Relaxed surfaces of MgZn3Te4 (P-43m)

Miller indices refer to the conventional cell with roughly a = 6.2 Å. A slab's termination, or an adsorbate's site, needn't be the most stable one. Unless it was free, the lattice is the bulk crystal's, which may come from another functional.

A (100) slab with H added as an adsorbate (1 H, 2 Mg, 8 Te and 6 Zn atoms, net moment 0.1 μB), relaxed in r2SCAN+rVV10 with the first 11 atoms held:
17
Lattice="6.1742 0 0 0 6.1742 0 0 0 26.6685" pbc="T T F"
Zn 3.087 0 7.305
Te 4.737 1.802 7.337
Te 1.438 4.372 7.337
Mg 0 0 8.938
Zn 3.087 3.087 9.022
Te 1.596 1.554 10.586
Te 4.578 4.62 10.586
Zn 0 3.087 12.044
Zn 3.087 0 12.124
Te 4.62 1.596 13.582
Te 1.554 4.578 13.582
Zn 3.058 3.077 15.051
Mg 6.144 6.117 15.362
H 5.156 0.803 16.891
Te 2.001 1.527 16.856
Zn 5.8 2.34 16.943
Te 4.345 4.394 16.971

A (100) slab with H added as an adsorbate (1 H, 2 Mg, 8 Te and 6 Zn atoms, net moment 0.3 μB), relaxed in r2SCAN+rVV10 with the first 11 atoms held:
17
Lattice="6.1742 0 0 0 6.1742 0 0 0 26.6685" pbc="T T F"
Zn 3.087 0 7.305
Te 4.737 1.802 7.337
Te 1.438 4.372 7.337
Mg 0 0 8.938
Zn 3.087 3.087 9.022
Te 1.596 1.554 10.586
Te 4.578 4.62 10.586
Zn 0 3.087 12.044
Zn 3.087 0 12.124
Te 4.62 1.596 13.582
Te 1.554 4.578 13.582
Zn 3.079 3.078 15.168
Mg 6.17 6.172 15.254
Te 1.634 1.596 16.765
Te 4.54 4.561 16.758
Zn 0.045 3.139 18.214
H 0.111 3.197 19.741

A (100) slab with H added as an adsorbate (1 H, 2 Mg, 8 Te and 6 Zn atoms, net moment 1 μB), relaxed in r2SCAN+rVV10 with the first 11 atoms held:
17
Lattice="6.1742 0 0 0 6.1742 0 0 0 26.6685" pbc="T T F"
Zn 3.087 0 7.305
Te 4.737 1.802 7.337
Te 1.438 4.372 7.337
Mg 0 0 8.938
Zn 3.087 3.087 9.022
Te 1.596 1.554 10.586
Te 4.578 4.62 10.586
Zn 0 3.087 12.044
Zn 3.087 0 12.124
Te 4.62 1.596 13.582
Te 1.554 4.578 13.582
Zn 3.134 3.13 15.066
Mg 0.146 0.153 15.289
H 4.03 4.26 15.862
Te 2.034 1.54 16.848
Zn 0.42 3.343 17.2
Te 5.014 5.194 17.533

A (100) slab with H added as an adsorbate (1 H, 2 Mg, 8 Te and 6 Zn atoms, net moment 0.8 μB), relaxed in r2SCAN+rVV10 with the first 11 atoms held:
17
Lattice="6.1742 0 0 0 6.1742 0 0 0 26.6685" pbc="T T F"
Zn 3.087 0 7.305
Te 4.737 1.802 7.337
Te 1.438 4.372 7.337
Mg 0 0 8.938
Zn 3.087 3.087 9.022
Te 1.596 1.554 10.586
Te 4.578 4.62 10.586
Zn 0 3.087 12.044
Zn 3.087 0 12.124
Te 4.62 1.596 13.582
Te 1.554 4.578 13.582
Mg 0.024 0.026 15.254
Zn 3.096 3.102 15.279
H 4.29 2.14 16.4
Te 1.565 1.634 16.925
Zn 5.682 3.023 16.869
Te 4.237 5.056 16.859

A (100) slab with H added as an adsorbate (1 H, 2 Mg, 8 Te and 6 Zn atoms, net moment 0.8 μB), relaxed in r2SCAN+rVV10 with the first 11 atoms held:
17
Lattice="6.1742 0 0 0 6.1742 0 0 0 26.6685" pbc="T T F"
Zn 3.087 0 7.305
Te 4.737 1.802 7.337
Te 1.438 4.372 7.337
Mg 0 0 8.938
Zn 3.087 3.087 9.022
Te 1.596 1.554 10.586
Te 4.578 4.62 10.586
Zn 0 3.087 12.044
Zn 3.087 0 12.124
Te 4.62 1.596 13.582
Te 1.554 4.578 13.582
Zn 3.261 3.267 15.211
Mg 0.1 0.14 15.318
Zn 0.165 3.02 15.606
Te 2.255 1.324 16.871
Te 4.749 4.636 16.889
H 1.333 2.291 17.882

A (100) slab (2 Mg, 8 Te and 6 Zn atoms), relaxed in r2SCAN+rVV10 with the first 11 atoms held:
16
Lattice="6.1742 0 0 0 6.1742 0 0 0 26.6685" pbc="T T F"
Zn 3.087 0 7.305
Te 4.737 1.802 7.337
Te 1.438 4.372 7.337
Mg 0 0 8.938
Zn 3.087 3.087 9.022
Te 1.596 1.554 10.586
Te 4.578 4.62 10.586
Zn 0 3.087 12.044
Zn 3.087 0 12.124
Te 4.62 1.596 13.582
Te 1.554 4.578 13.582
Zn 3.072 3.076 15.15
Mg 6.16 6.163 15.231
Te 1.794 1.412 16.826
Zn 6.171 3.067 16.846
Te 4.368 4.715 16.838
